Relaxed surfaces of V2MgO6 (C2/c)

Miller indices refer to the conventional cell with roughly a = 10.0 Å, b = 9.0 Å, c = 5.7 Å, beta = 109.0°. A slab's termination, or an adsorbate's site, needn't be the most stable one. Unless it was free, the lattice is the bulk crystal's, which may come from another functional.

A (110) slab (4 Mg, 24 O and 8 V atoms), relaxed in r2SCAN:
36
Lattice="5.7893 0 0 1.7811 6.4787 0 0 0 28.9886" pbc="T T F"
O 1.874 5.89 7.358
O 3.597 4.157 8.679
V 2.047 5.068 8.691
O 6.436 3.947 8.861
V 4.95 3.908 9.76
O 1.975 6.146 10.03
O 4.812 2.448 10.531
O 4.955 5.26 10.805
Mg 4.34 0.501 10.875
O 2.473 1.257 11.513
Mg 3.172 5.928 11.732
O 2.522 3.989 11.817
O 5.398 0.298 12.611
V 2.464 2.552 12.589
O 3.884 2.409 13.636
O 0.995 2.492 13.566
O 3.91 5.934 13.676
V 5.368 1.471 13.818
V 3.983 5.274 15.171
O 5.442 0.81 15.313
O 2.568 4.253 15.422
O 5.468 4.336 15.352
V 6.888 4.192 16.4
O 3.954 6.446 16.378
O 1.04 2.755 17.172
Mg 0.39 0.817 17.257
O 6.879 5.488 17.475
Mg 5.011 6.244 18.114
O 4.397 1.485 18.183
O 4.539 4.296 18.458
O 1.587 0.599 18.959
V 4.401 2.836 19.229
O 2.916 2.798 20.128
V 1.515 1.677 20.298
O 5.755 2.588 20.31
O 1.688 0.854 21.631

A (11-1) slab (6 Mg, 36 O and 12 V atoms), relaxed in r2SCAN:
54
Lattice="6.7191 0 0 -0.8062 7.5756 0 0 0 28.3269" pbc="T T F"
O 5.524 1.412 6.143
V 5.115 1.534 7.667
O 3.609 0.568 8.092
O 4.665 3.245 8.131
O 6.359 1.04 8.648
O 2.707 5.127 8.588
O 5.485 5.723 8.907
Mg 0.765 5.227 9.04
V 4.214 4.602 9.066
V 3.115 0.362 9.737
O 0.937 6.949 9.914
O 0.5 3.707 10.206
Mg 5.638 7.404 10.228
O 2.63 1.949 10.359
O 3.603 7.374 10.579
O 4.144 4.28 10.812
V 1.229 2.606 11.194
O 0.181 1.358 11.577
O 5.72 6.27 12.059
V 4.626 5.027 12.343
O 1.769 3.39 12.667
O 3.247 5.757 13.182
O 2.179 0.239 13.29
O 5.262 3.892 13.34
Mg 0.141 0.309 13.421
O 4.831 0.849 13.693
V 2.8 7.297 13.907
V 1.578 3.178 14.419
O 0.353 2.05 14.633
Mg 5.043 2.591 14.906
O 3.005 2.661 15.037
O 5.835 6.584 14.987
O 1.132 4.718 15.145
O 2.609 7.085 15.66
V -0.248 5.448 15.984
O 5.378 4.205 16.268
O 5.003 1.542 16.75
V 3.955 0.294 17.133
O 0.234 6.195 17.515
O 0.776 3.101 17.748
O 2.554 0.951 17.968
Mg 5.46 3.071 18.098
O 3.878 6.768 18.121
O 3.441 3.526 18.412
V 2.07 2.538 18.59
Mg 3.613 5.248 19.287
V 0.164 5.873 19.261
O 5.612 4.752 19.42
O 5.545 1.859 19.679
O 1.671 5.348 19.739
O 1.575 2.331 20.235
O -0.287 7.23 20.196
V 0.069 1.366 20.66
O 6.38 1.488 22.184

A (100) slab (6 Mg, 36 O and 12 V atoms), relaxed in r2SCAN:
54
Lattice="5.7893 0 0 0 8.9723 0 0 0 30.6628" pbc="T T F"
O 1.733 0.392 7.224
O 4.628 8.58 7.224
O 5.45 2.199 7.602
O 2.556 6.774 7.602
V 0.101 0.702 7.851
V 2.996 8.27 7.851
O 0.127 0.423 9.58
O 3.022 8.549 9.58
Mg 4.297 0.581 10.735
Mg 1.402 8.392 10.735
O 2.466 0.771 11.857
O 4.898 2.139 11.948
O 0.776 4.354 11.886
O 3.671 4.619 11.886
O 2.003 6.833 11.948
O 5.361 8.201 11.857
V 5.047 3.683 12.486
V 2.152 5.29 12.486
V 2.454 0.832 13.531
V 5.349 8.14 13.531
O 2.486 2.382 14.046
O 5.381 6.59 14.046
O 0.996 0.018 14.103
O 3.891 8.955 14.103
O 5.021 3.789 14.169
O 2.127 5.184 14.169
Mg 3.228 3.783 15.331
Mg 0.334 5.19 15.331
O 1.436 3.789 16.493
O 4.33 5.184 16.493
O 5.461 0.018 16.56
O 3.971 2.382 16.617
O 1.076 6.59 16.617
O 2.566 8.955 16.56
V 4.002 0.832 17.132
V 1.108 8.14 17.132
V 1.41 3.683 18.177
V 4.305 5.29 18.177
O 1.559 2.139 18.715
O 4.454 6.833 18.715
O 3.991 0.771 18.806
O 5.681 4.354 18.777
O 2.786 4.619 18.777
O 1.096 8.201 18.806
Mg 2.16 0.581 19.928
Mg 5.055 8.392 19.928
O 0.54 0.423 21.082
O 3.435 8.549 21.082
V 0.566 0.702 22.811
V 3.461 8.27 22.811
O 1.007 2.199 23.061
O 3.901 6.774 23.061
O 4.724 0.392 23.439
O 1.829 8.58 23.439
